Relaxed structures: Cmcm La3TaO7(001) on R-3c LaAlO3(10-14)

2 cells of La3TaO7(001) on 2 of LaAlO3(10-14), with [010] along [20-2-1]; the film is strained by +0.4% and −4.2% in the plane and +2.0% along its normal. The learned potential PET-MAD placed the film on the substrate, for up to three pairs of terminations. DFT then relaxed up to 6 Å on each side of the interface, with the rest of the substrate held and the rest of the film rigid, and the same atoms of each slab alone.

The interface (28 Al, 58 La, 154 O and 10 Ta atoms), relaxed in r2SCAN+rVV10:
250
Lattice="0 7.5583 0 -10.6992 0 0 0 0 50.4" pbc="T T F"
O -9.023 3.75 6.677
O -3.673 3.75 6.677
O -7.03 7.53 6.679
O -1.681 7.53 6.679
La -8.033 1.843 7.627
La -2.683 1.843 7.627
La -8.016 5.625 7.627
O -5.384 5.625 7.648
La -2.667 5.625 7.627
O -0.035 5.625 7.648
O -10.662 1.844 7.65
O -5.313 1.844 7.65
Al -10.488 3.741 7.768
Al -5.138 3.741 7.768
Al -5.562 7.52 7.769
Al -0.212 7.52 7.769
O -6.793 3.704 8.777
O -1.443 3.704 8.777
O -9.258 7.483 8.782
O -3.909 7.483 8.782
O -6.54 0.001 9.278
O -1.19 0.001 9.278
O -9.511 3.781 9.277
O -4.161 3.781 9.277
La -10.692 1.851 10.381
O -8.101 1.855 10.354
La -5.343 1.851 10.381
O -2.752 1.855 10.354
Al -8.023 3.744 10.36
Al -2.673 3.744 10.36
O -7.946 5.633 10.355
La -5.358 5.63 10.381
O -2.597 5.633 10.355
La -0.008 5.63 10.381
Al -8.027 7.523 10.361
Al -2.677 7.523 10.361
O -6.571 3.674 11.574
O -1.222 3.674 11.574
O -9.477 7.453 11.575
O -4.128 7.453 11.575
O -6.819 0.045 11.842
O -1.47 0.045 11.842
O -9.23 3.824 11.842
O -3.88 3.824 11.842
O -10.549 1.861 13.036
La -8.024 1.861 13.036
O -5.199 1.861 13.036
La -2.675 1.861 13.036
Al -5.35 3.75 13.036
Al 0 3.75 13.036
La -8.024 5.64 13.036
O -5.5 5.64 13.036
La -2.675 5.64 13.036
O -0.15 5.64 13.036
Al -5.35 7.53 13.036
Al 0 7.53 13.036
O -6.762 3.647 14.296
O -1.413 3.647 14.296
O -9.287 7.427 14.296
O -3.937 7.427 14.296
O -6.612 0.081 14.446
O -1.262 0.081 14.446
O -9.437 3.861 14.446
O -4.087 3.861 14.446
O -8.175 1.868 15.705
La -5.35 1.868 15.705
O -2.825 1.868 15.705
La 0 1.868 15.705
Al -8.024 3.758 15.705
Al -2.675 3.758 15.705
O -7.874 5.647 15.705
La -5.35 5.647 15.705
O -2.524 5.647 15.705
La 0 5.647 15.705
Al -8.024 7.537 15.705
Al -2.675 7.537 15.705
O -6.612 3.655 16.965
O -1.262 3.655 16.965
O -9.437 7.434 16.965
O -4.087 7.434 16.965
O -6.762 0.089 17.116
O -1.413 0.089 17.116
O -9.287 3.868 17.116
O -3.937 3.868 17.116
O -10.549 1.875 18.375
La -8.024 1.875 18.375
O -5.199 1.875 18.375
La -2.675 1.875 18.375
Al -5.35 3.765 18.375
Al 0 3.765 18.375
La -8.024 5.654 18.375
O -5.5 5.654 18.375
La -2.675 5.654 18.375
O -0.15 5.654 18.375
Al -5.35 7.544 18.375
Al 0 7.544 18.375
O -6.782 3.65 19.615
O -1.422 3.668 19.623
O -9.267 7.43 19.615
O -3.928 7.448 19.623
O -6.599 0.11 19.822
O -1.247 0.09 19.794
O -9.449 3.888 19.822
O -4.102 3.869 19.794
La -5.3 1.891 21.01
O -2.819 1.889 21.021
La -0.024 1.873 21.032
La -5.326 5.652 21.032
O -2.53 5.668 21.019
La -0.05 5.67 21.01
O -8.228 1.881 21.068
Al -8.014 3.767 21.058
Al -2.687 3.777 21.08
O -7.82 5.66 21.067
Al -8.034 7.546 21.058
Al -2.663 7.555 21.081
O -9.472 7.365 22.25
O -6.576 3.586 22.25
O -1.256 3.691 22.264
O -4.093 7.468 22.265
O -1.4 0.123 22.485
O -3.95 3.905 22.484
O -6.774 0.187 22.564
O -9.275 3.966 22.564
O -10.362 1.947 23.643
Al -0.108 3.762 23.625
O -5.688 5.727 23.645
Al -5.241 7.541 23.626
Al -10.664 0.049 23.663
Al -5.384 3.829 23.664
La -7.922 1.851 23.763
La -8.127 5.631 23.764
O -5.149 1.855 23.891
O -0.198 5.635 23.893
La -2.69 1.825 24.015
La -2.658 5.604 24.016
O -6.784 3.583 24.878
O -9.263 7.365 24.877
O -1.285 3.478 24.987
O -4.063 7.256 24.987
O -1.092 0.21 25.138
O -4.257 3.989 25.138
O -6.696 0.839 25.781
O -9.348 4.621 25.783
Ta -5.375 2.265 26.15
Ta -10.672 6.044 26.151
La -10.551 1.958 26.278
La -5.498 5.737 26.279
O -3.486 1.979 26.39
O -1.862 5.758 26.392
O -5.948 3.582 27.286
O -10.1 7.363 27.285
La -2.832 0.155 27.861
La -2.516 3.936 27.864
O -5.32 1.199 28.009
O -0.025 4.98 28.009
O -1.312 1.955 28.064
O -9.224 2.186 28.126
O -4.039 5.734 28.065
O -6.828 5.966 28.125
La -7.77 0.438 28.193
La -8.276 4.213 28.191
O -4.024 3.224 29.738
O -1.322 7.006 29.741
O -6.766 3.064 29.786
O -9.285 6.855 29.785
Ta -5.289 1.765 29.971
Ta -0.054 5.545 29.971
La -0.027 1.828 30.05
La -5.325 5.615 30.051
O -3.93 0.35 30.184
O -1.417 4.134 30.185
O -6.638 0.325 30.304
O -9.404 4.109 30.303
O -9.32 1.586 31.981
O -1.387 1.587 31.985
O -5.342 2.19 31.983
La -7.781 3.311 31.982
La -2.916 3.316 31.982
O -6.736 5.366 31.985
O -3.97 5.365 31.981
O -10.692 5.969 31.983
La -8.266 7.095 31.982
La -2.432 7.09 31.982
O -6.698 0.345 33.716
O -4.01 0.324 33.719
O -9.36 4.103 33.719
O -1.349 4.124 33.716
Ta -5.348 1.756 33.957
La 0 1.759 33.959
Ta -10.698 5.535 33.957
La -5.349 5.539 33.959
O -6.684 3.188 34.2
O -3.999 3.166 34.204
O -9.349 6.945 34.204
O -1.334 6.968 34.2
La -7.782 0.202 35.936
La -2.913 0.202 35.935
O -5.348 1.322 35.935
O -9.317 1.927 35.934
O -1.382 1.93 35.937
La -8.263 3.981 35.935
La -2.432 3.981 35.936
O -10.698 5.101 35.935
O -6.731 5.709 35.937
O -3.967 5.706 35.934
O -6.684 3.189 37.671
O -3.998 3.167 37.667
O -9.348 6.946 37.667
O -1.335 6.968 37.671
Ta -5.347 1.757 37.909
La -0.001 1.761 37.912
Ta -10.697 5.537 37.909
La -5.35 5.54 37.912
O -6.697 0.346 38.156
O -4.01 0.326 38.152
O -9.36 4.105 38.152
O -1.347 4.125 38.156
O -9.323 1.57 39.888
O -1.374 1.57 39.892
O -5.344 2.215 39.87
La -7.782 3.288 39.859
La -2.915 3.289 39.861
O -6.723 5.349 39.892
O -3.974 5.349 39.888
O -10.694 5.994 39.87
La -8.265 7.068 39.861
La -2.433 7.068 39.859
O -6.737 0.42 41.581
O -3.961 0.418 41.583
O -9.31 4.197 41.583
O -1.387 4.2 41.581
La -10.698 1.604 41.91
Ta -5.349 1.799 41.892
La -5.348 5.383 41.91
Ta 0.001 5.578 41.892
O -6.699 3.234 42.107
O -3.994 3.231 42.112
O -9.344 7.01 42.112
O -1.35 7.013 42.107
La -7.617 0.207 43.714
La -3.08 0.209 43.717
O -9.119 1.881 43.739
O -1.574 1.877 43.731
La -8.429 3.988 43.717
La -2.267 3.986 43.714
O -6.923 5.656 43.731
O -3.769 5.66 43.739
O -5.35 1.271 43.759
O -0.001 5.05 43.759

The strained slab of Cmcm La3TaO7(001) alone (30 La, 70 O and 10 Ta atoms), relaxed in r2SCAN+rVV10:
110
Lattice="0 7.5583 0 -10.6992 0 0 0 0 32" pbc="T T F"
O -5.464 3.452 6.468
O -5.079 0.199 6.823
O -9.864 4.067 7.246
O -1.909 4.819 7.376
La -4.848 5.449 7.362
Ta -5.371 1.903 7.532
La -10.558 1.559 7.615
O -1.307 7.345 7.606
Ta -0.205 5.618 7.674
O -9.428 6.963 7.681
O -7.222 2.039 8.012
O -3.695 2.44 8.242
O -6.606 5.504 9.034
La -8.247 3.842 9.271
La -7.725 0.073 9.37
La -2.888 0.309 9.409
O -5.389 1.13 9.529
O -1.227 1.934 9.464
O -0.125 5.165 9.493
O -3.915 5.743 9.469
O -9.31 1.788 9.555
La -2.418 3.927 9.554
O -6.692 3.184 11.155
O -4.054 3.222 11.215
O -9.281 6.873 11.186
O -1.309 6.963 11.198
Ta -5.367 1.703 11.408
La -5.357 5.427 11.392
La -10.67 1.739 11.465
Ta -10.674 5.533 11.49
O -9.332 4.086 11.555
O -6.692 0.28 11.682
O -3.91 0.431 11.686
O -1.317 4.1 11.732
O -9.32 1.575 13.414
O -1.387 1.577 13.417
O -5.342 2.18 13.415
La -7.781 3.301 13.415
La -2.916 3.305 13.415
O -6.736 5.356 13.417
O -3.97 5.355 13.414
O -10.692 5.959 13.415
La -8.265 7.085 13.415
La -2.432 7.08 13.415
O -6.698 0.335 15.149
O -1.348 4.114 15.149
O -4.01 0.314 15.152
O -9.359 4.093 15.152
Ta -5.348 1.746 15.39
La 0.001 1.749 15.392
Ta -10.697 5.525 15.39
La -5.349 5.528 15.392
O -6.683 3.178 15.633
O -3.999 3.156 15.636
O -9.348 6.935 15.636
O -1.334 6.957 15.633
La -7.782 0.192 17.369
La -2.913 0.192 17.367
O -5.348 1.312 17.368
O -9.317 1.917 17.367
O -1.382 1.92 17.37
La -8.262 3.971 17.367
La -2.432 3.971 17.369
O -10.698 5.091 17.368
O -6.731 5.699 17.37
O -3.967 5.696 17.367
O -6.684 3.179 19.104
O -3.998 3.157 19.1
O -9.348 6.936 19.1
O -1.334 6.958 19.104
Ta -5.347 1.747 19.342
La 0 1.751 19.344
Ta -10.696 5.526 19.342
La -5.35 5.53 19.344
O -6.697 0.336 19.589
O -4.01 0.316 19.584
O -9.359 4.095 19.584
O -1.347 4.115 19.589
O -9.323 1.56 21.321
O -1.374 1.56 21.325
O -5.344 2.205 21.303
La -7.782 3.278 21.292
La -2.915 3.279 21.294
O -6.723 5.339 21.325
O -3.973 5.339 21.321
O -10.693 5.984 21.303
La -8.265 7.058 21.294
La -2.433 7.058 21.292
O -6.736 0.41 23.013
O -3.961 0.408 23.016
O -9.31 4.187 23.016
O -1.387 4.189 23.013
La -10.697 1.594 23.342
Ta -5.348 1.789 23.325
La -5.348 5.373 23.342
Ta -10.698 5.568 23.325
O -6.699 3.224 23.54
O -3.994 3.221 23.544
O -9.343 7 23.544
O -1.349 7.003 23.54
La -7.617 0.197 25.147
La -2.267 3.976 25.147
La -3.079 0.199 25.15
O -5.35 1.261 25.192
O -9.119 1.871 25.172
O -1.573 1.867 25.164
La -8.429 3.978 25.15
O -0.001 5.04 25.192
O -6.923 5.646 25.164
O -3.769 5.65 25.172

The interface (28 Al, 58 La, 154 O and 10 Ta atoms), relaxed in r2SCAN+rVV10:
250
Lattice="0 7.5583 0 -10.6992 0 0 0 0 50.4" pbc="T T F"
O -7.047 3.746 6.685
O -1.698 3.746 6.685
O -9.006 7.523 6.682
O -3.656 7.523 6.682
O -10.644 1.879 7.646
La -8.034 1.887 7.649
O -5.295 1.879 7.646
La -2.684 1.887 7.649
La -8.015 5.663 7.649
O -5.403 5.656 7.647
La -2.665 5.663 7.649
O -0.053 5.656 7.647
Al -5.57 3.759 7.77
Al -0.221 3.759 7.77
Al -10.479 7.539 7.769
Al -5.129 7.539 7.769
O -6.769 0.034 8.827
O -1.42 0.034 8.827
O -9.282 3.813 8.832
O -3.932 3.813 8.832
O -6.559 3.696 9.259
O -1.21 3.696 9.259
O -9.491 7.476 9.258
O -4.142 7.476 9.258
La -10.697 1.863 10.398
O -8.128 1.865 10.376
La -5.348 1.863 10.398
O -2.779 1.865 10.376
Al -8.01 3.753 10.382
Al -2.66 3.753 10.382
O -7.919 5.645 10.374
La -5.352 5.641 10.399
O -2.57 5.645 10.374
La -0.003 5.641 10.399
Al -8.039 7.532 10.381
Al -2.69 7.532 10.381
O -6.644 0.058 11.671
O -1.294 0.058 11.671
O -9.403 3.838 11.673
O -4.054 3.838 11.673
O -6.74 3.661 11.781
O -1.391 3.661 11.781
O -9.307 7.439 11.783
O -3.958 7.439 11.783
O -10.549 1.861 13.056
La -8.024 1.861 13.056
O -5.199 1.861 13.056
La -2.675 1.861 13.056
Al -5.35 3.75 13.056
Al 0 3.75 13.056
La -8.024 5.64 13.056
O -5.5 5.64 13.056
La -2.675 5.64 13.056
O -0.15 5.64 13.056
Al -5.35 7.53 13.056
Al 0 7.53 13.056
O -6.762 3.647 14.316
O -1.413 3.647 14.316
O -9.287 7.427 14.316
O -3.937 7.427 14.316
O -6.612 0.081 14.466
O -1.262 0.081 14.466
O -9.437 3.861 14.466
O -4.087 3.861 14.466
O -8.175 1.868 15.726
La -5.35 1.868 15.726
O -2.825 1.868 15.726
La 0 1.868 15.726
Al -8.024 3.758 15.726
Al -2.675 3.758 15.726
O -7.874 5.647 15.726
La -5.35 5.647 15.726
O -2.524 5.647 15.726
La 0 5.647 15.726
Al -8.024 7.537 15.726
Al -2.675 7.537 15.726
O -6.612 3.655 16.986
O -1.262 3.655 16.986
O -9.437 7.434 16.986
O -4.087 7.434 16.986
O -6.762 0.089 17.136
O -1.413 0.089 17.136
O -9.287 3.868 17.136
O -3.937 3.868 17.136
O -10.549 1.875 18.395
La -8.024 1.875 18.395
O -5.199 1.875 18.395
La -2.675 1.875 18.395
Al -5.35 3.765 18.395
Al 0 3.765 18.395
La -8.024 5.654 18.395
O -5.5 5.654 18.395
La -2.675 5.654 18.395
O -0.15 5.654 18.395
Al -5.35 7.544 18.395
Al 0 7.544 18.395
O -6.669 0.01 19.738
O -1.312 0.031 19.748
O -6.701 3.745 19.739
O -1.351 3.719 19.705
O -9.381 3.79 19.738
O -4.037 3.812 19.747
O -9.349 7.523 19.739
O -3.998 7.497 19.705
La -5.323 1.86 21.049
O -2.667 1.879 21.032
La -0.046 1.888 21.031
La -0.028 5.639 21.049
La -5.303 5.667 21.031
O -2.682 5.658 21.036
O -7.929 1.873 21.083
Al -8.05 3.759 21.076
Al -2.678 3.767 21.095
O -8.121 5.652 21.086
Al -8 7.539 21.076
Al -2.673 7.547 21.095
O -9.414 3.598 22.336
O -6.635 7.379 22.334
O -4.027 0.046 22.414
O -4.03 3.725 22.357
O -1.323 3.821 22.417
O -1.321 7.509 22.359
O -9.326 0.161 22.535
O -6.723 3.937 22.533
O -10.371 5.711 23.65
Al -5.39 0.028 23.684
O -5.679 1.931 23.653
Al -5.233 3.747 23.662
Al -10.658 3.808 23.686
Al -0.118 7.526 23.661
La -8.136 1.828 23.77
La -7.914 5.605 23.763
O -0.184 1.835 23.934
O -5.162 5.614 23.927
La -2.657 1.83 24.025
La -2.691 5.606 24.032
O -9.287 3.558 24.938
O -6.761 7.33 24.933
O -4.084 3.453 25.046
O -4.207 0.199 25.101
O -1.141 3.982 25.103
O -1.258 7.231 25.052
O -9.316 0.807 25.786
O -6.722 4.574 25.774
Ta -10.67 2.206 26.167
Ta -5.384 5.986 26.162
La -5.498 1.907 26.284
La -10.542 5.687 26.287
O -1.865 1.957 26.387
O -3.491 5.733 26.391
O -10.171 3.537 27.319
O -5.886 7.318 27.311
La -2.525 0.103 27.833
La -2.825 3.884 27.843
O -0.024 1.123 27.995
O -5.341 4.912 27.997
O -4.03 1.909 28.068
O -6.821 2.123 28.129
O -1.316 5.687 28.062
O -9.212 5.904 28.134
La -8.268 0.372 28.203
La -7.788 4.137 28.186
O -1.32 3.156 29.737
O -4.021 6.94 29.73
O -9.258 2.957 29.769
O -6.746 6.824 29.793
La -5.324 1.748 30.042
Ta -0.061 1.697 29.969
Ta -5.292 5.484 29.964
La -0.037 5.571 30.048
O -1.419 0.285 30.179
O -3.934 4.077 30.18
O -9.419 0.243 30.301
O -6.659 4.068 30.295
O -6.739 1.523 31.978
O -3.973 1.522 31.975
O -10.695 2.126 31.976
La -2.435 3.247 31.976
La -8.268 3.252 31.976
O -9.323 5.301 31.975
O -1.39 5.303 31.978
O -5.345 5.905 31.976
La -7.784 7.026 31.976
La -2.919 7.031 31.976
O -9.363 0.26 33.713
O -1.351 0.281 33.709
O -4.013 4.039 33.713
O -6.701 4.06 33.709
La -5.352 1.695 33.953
Ta -0.001 1.692 33.951
Ta -5.351 5.471 33.951
La -0.003 5.475 33.953
O -9.351 3.102 34.198
O -1.337 3.124 34.194
O -6.686 6.904 34.194
O -4.002 6.881 34.198
La -8.265 0.138 35.928
La -2.435 0.138 35.93
O -0.002 1.258 35.929
O -6.734 1.866 35.931
O -3.97 1.863 35.928
La -7.785 3.917 35.93
La -2.916 3.917 35.928
O -5.351 5.037 35.929
O -9.32 5.643 35.928
O -1.385 5.645 35.931
O -9.351 3.103 37.661
O -1.337 3.125 37.665
O -6.687 6.905 37.665
O -4.001 6.882 37.661
La -5.353 1.697 37.905
Ta 0 1.693 37.903
Ta -5.35 5.473 37.903
La -0.003 5.476 37.905
O -9.362 0.262 38.145
O -4.013 4.041 38.145
O -1.35 0.282 38.15
O -6.7 4.061 38.15
O -6.726 1.506 39.886
O -3.976 1.506 39.882
O -10.696 2.151 39.864
La -8.268 3.225 39.855
La -2.436 3.225 39.853
O -9.326 5.285 39.882
O -1.377 5.285 39.886
O -5.347 5.93 39.864
La -7.785 7.004 39.853
La -2.918 7.004 39.855
O -9.313 0.354 41.577
O -1.39 0.356 41.574
O -6.739 4.136 41.574
O -3.964 4.133 41.577
La -5.351 1.54 41.903
Ta -0.002 1.735 41.886
La -0.001 5.319 41.903
Ta -5.351 5.514 41.886
O -9.346 3.167 42.106
O -1.352 3.17 42.101
O -6.702 6.949 42.101
O -3.997 6.946 42.106
La -8.432 0.145 43.711
La -2.27 0.143 43.708
O -6.926 1.813 43.725
O -3.772 1.817 43.733
La -7.62 3.922 43.708
La -3.083 3.924 43.711
O -9.122 5.596 43.733
O -1.576 5.592 43.725
O -0.003 1.207 43.753
O -5.353 4.986 43.753

The interface (28 Al, 58 La, 154 O and 10 Ta atoms), relaxed in r2SCAN+rVV10:
250
Lattice="0 7.5583 0 -10.6992 0 0 0 0 51.2" pbc="T T F"
O -6.368 3.742 6.683
O -1.018 3.742 6.683
O -6.383 7.544 6.727
O -1.034 7.544 6.727
O -8.215 1.871 7.591
O -2.865 1.871 7.591
La -5.431 5.641 7.648
La -0.081 5.641 7.648
La -5.407 1.87 7.684
La -0.058 1.87 7.684
O -8.096 5.635 7.651
O -2.747 5.635 7.651
Al -7.858 3.738 7.773
Al -2.508 3.738 7.773
Al -7.878 7.549 7.795
Al -2.529 7.549 7.795
O -9.392 3.794 8.949
O -4.043 3.794 8.949
O -9.45 7.492 8.872
O -4.1 7.492 8.872
O -6.765 3.668 9.199
O -1.415 3.668 9.199
O -6.826 0.053 9.266
O -1.476 0.053 9.266
O -10.573 1.863 10.409
La -8.053 1.879 10.434
O -5.223 1.863 10.409
La -2.703 1.879 10.434
Al -5.355 3.751 10.389
Al -0.006 3.751 10.389
La -8.053 5.626 10.387
O -5.439 5.645 10.37
La -2.703 5.626 10.387
O -0.089 5.645 10.37
Al -10.692 7.535 10.388
Al -5.343 7.535 10.388
O -9.265 7.44 11.63
O -3.915 7.44 11.63
O -6.688 3.67 11.744
O -1.338 3.67 11.744
O -9.368 3.849 11.733
O -4.018 3.849 11.733
O -6.576 0.06 11.851
O -1.226 0.06 11.851
O -8.175 1.868 13.064
La -5.35 1.868 13.064
O -2.825 1.868 13.064
La 0 1.868 13.064
Al -8.024 3.758 13.064
Al -2.675 3.758 13.064
O -7.874 5.647 13.064
La -5.35 5.647 13.064
O -2.524 5.647 13.064
La 0 5.647 13.064
Al -8.024 7.537 13.064
Al -2.675 7.537 13.064
O -6.612 3.655 14.324
O -1.262 3.655 14.324
O -9.437 7.434 14.324
O -4.087 7.434 14.324
O -6.762 0.089 14.474
O -1.413 0.089 14.474
O -9.287 3.868 14.474
O -3.937 3.868 14.474
O -10.549 1.875 15.734
La -8.024 1.875 15.734
O -5.199 1.875 15.734
La -2.675 1.875 15.734
Al -5.35 3.765 15.734
Al 0 3.765 15.734
La -8.024 5.654 15.734
O -5.5 5.654 15.734
La -2.675 5.654 15.734
O -0.15 5.654 15.734
Al -5.35 7.544 15.734
Al 0 7.544 15.734
O -6.762 3.662 16.994
O -1.413 3.662 16.994
O -9.287 7.441 16.994
O -3.937 7.441 16.994
O -6.612 0.096 17.144
O -1.262 0.096 17.144
O -9.437 3.875 17.144
O -4.087 3.875 17.144
O -8.175 1.882 18.404
La -5.35 1.882 18.404
O -2.825 1.882 18.404
La 0 1.882 18.404
Al -8.024 3.772 18.404
Al -2.675 3.772 18.404
O -7.874 5.662 18.404
La -5.35 5.662 18.404
O -2.524 5.662 18.404
La 0 5.662 18.404
Al -8.024 7.551 18.404
Al -2.675 7.551 18.404
O -6.584 3.669 19.631
O -1.215 3.688 19.6
O -6.677 0.101 19.706
O -1.343 0.079 19.741
O -9.352 7.457 19.765
O -4.004 7.466 19.764
O -9.25 3.872 19.876
O -3.9 3.863 19.867
O -10.571 1.89 21.048
La -8.05 1.874 21.01
La -2.688 1.875 21.002
O -5.467 5.663 21.029
Al -0.019 0 21.112
O -5.2 1.892 21.091
Al -5.36 3.784 21.108
Al -0.015 3.773 21.106
La -8.022 5.69 21.054
La -2.684 5.68 21.064
O -0.093 5.664 21.087
Al -5.373 7.55 21.098
O -1.552 3.706 22.128
O -6.82 0.098 22.206
O -6.858 3.69 22.229
O -1.426 0.078 22.311
O -9.486 7.525 22.6
O -4.162 7.458 22.618
O -9.589 3.799 22.719
O -4.211 3.873 22.673
Al -2.632 0.028 23.599
Al -2.573 3.744 23.569
Al -7.989 3.79 23.598
Al -7.897 7.539 23.586
O -2.939 1.905 23.739
O -8.125 5.686 23.719
O -8.178 1.859 23.813
O -2.695 5.644 23.777
La -5.397 1.926 23.907
La -10.642 1.825 24.013
La -0.032 5.712 24.017
La -5.286 5.622 24.118
O -1.149 3.708 24.721
O -6.48 7.542 24.755
O -1.419 0.071 24.891
O -6.725 3.796 24.854
O -10.166 1.102 26.35
O -4.819 4.919 26.342
O -0.029 5.91 26.443
O -5.387 2.164 26.499
Ta -1.15 0.145 26.856
Ta -6.5 3.901 26.851
La -7.025 0.442 26.983
La -1.673 4.195 26.975
O -2.143 1.74 27.1
O -7.486 5.525 27.051
O -7.936 2.713 27.279
O -2.551 6.458 27.287
O -5.49 0.118 28.713
La -4.04 1.943 28.672
O -0.137 3.9 28.706
La -9.373 5.713 28.651
O -0.593 0.127 28.796
La -9.611 1.94 28.804
O -5.954 3.921 28.79
La -4.251 5.727 28.795
O -8.25 0.104 28.971
O -2.897 3.887 28.965
O -8 2.517 30.543
O -2.645 6.287 30.547
Ta -1.231 0.08 30.745
O -2.592 1.474 30.709
O -5.343 2.287 30.706
Ta -6.583 3.866 30.747
O -7.94 5.262 30.707
O -10.687 6.059 30.704
La -6.7 0.137 30.807
La -1.348 3.928 30.804
O -10.639 1.527 31.049
O -5.29 5.31 31.047
O -8.027 0.256 32.764
O -5.261 0.258 32.761
La -9.072 2.312 32.762
La -4.207 2.307 32.762
O -6.633 3.433 32.762
O -10.611 4.037 32.761
O -2.678 4.035 32.764
La -9.556 6.086 32.762
La -3.723 6.091 32.762
O -1.284 7.212 32.762
O -10.65 1.52 34.498
O -2.639 1.499 34.495
O -7.989 5.278 34.495
O -5.301 5.299 34.498
La -6.64 0.084 34.738
Ta -1.289 0.087 34.737
Ta -6.639 3.866 34.737
La -1.29 3.863 34.738
O -7.974 2.434 34.979
O -5.29 2.457 34.983
O -10.639 6.236 34.983
O -2.625 6.213 34.979
O -1.29 0.521 36.715
La -9.553 1.641 36.714
La -3.723 1.642 36.715
O -10.608 3.695 36.714
O -2.673 3.693 36.716
O -6.639 4.3 36.715
La -9.073 5.421 36.715
La -4.204 5.421 36.714
O -8.022 7.472 36.716
O -5.258 7.474 36.714
O -5.289 2.456 38.446
O -10.639 6.235 38.446
O -7.975 2.433 38.451
O -2.626 6.213 38.451
La -6.641 0.082 38.691
Ta -1.288 0.086 38.688
Ta -6.638 3.865 38.688
La -1.291 3.862 38.691
O -10.65 1.518 38.931
O -2.638 1.498 38.936
O -7.988 5.277 38.936
O -5.301 5.297 38.931
La -9.073 2.334 40.639
La -4.206 2.334 40.641
La -9.556 6.113 40.641
La -3.724 6.113 40.639
O -8.014 0.273 40.671
O -5.264 0.274 40.668
O -6.635 3.408 40.65
O -10.614 4.053 40.668
O -2.665 4.053 40.671
O -1.285 7.187 40.65
O -10.601 1.425 42.363
O -2.678 1.423 42.36
O -8.027 5.202 42.36
O -5.252 5.205 42.363
Ta -1.29 0.044 42.671
La -6.639 0.239 42.689
Ta -6.639 3.824 42.671
La -1.289 4.019 42.689
O -7.99 2.389 42.887
O -5.285 2.392 42.891
O -10.634 6.171 42.891
O -2.64 6.168 42.887
O -1.291 0.572 44.538
La -9.72 1.635 44.497
La -3.558 1.637 44.494
O -10.41 3.742 44.518
O -2.864 3.746 44.511
O -6.641 4.351 44.538
La -8.908 5.416 44.494
La -4.371 5.414 44.497
O -8.214 7.525 44.511
O -5.06 7.521 44.518
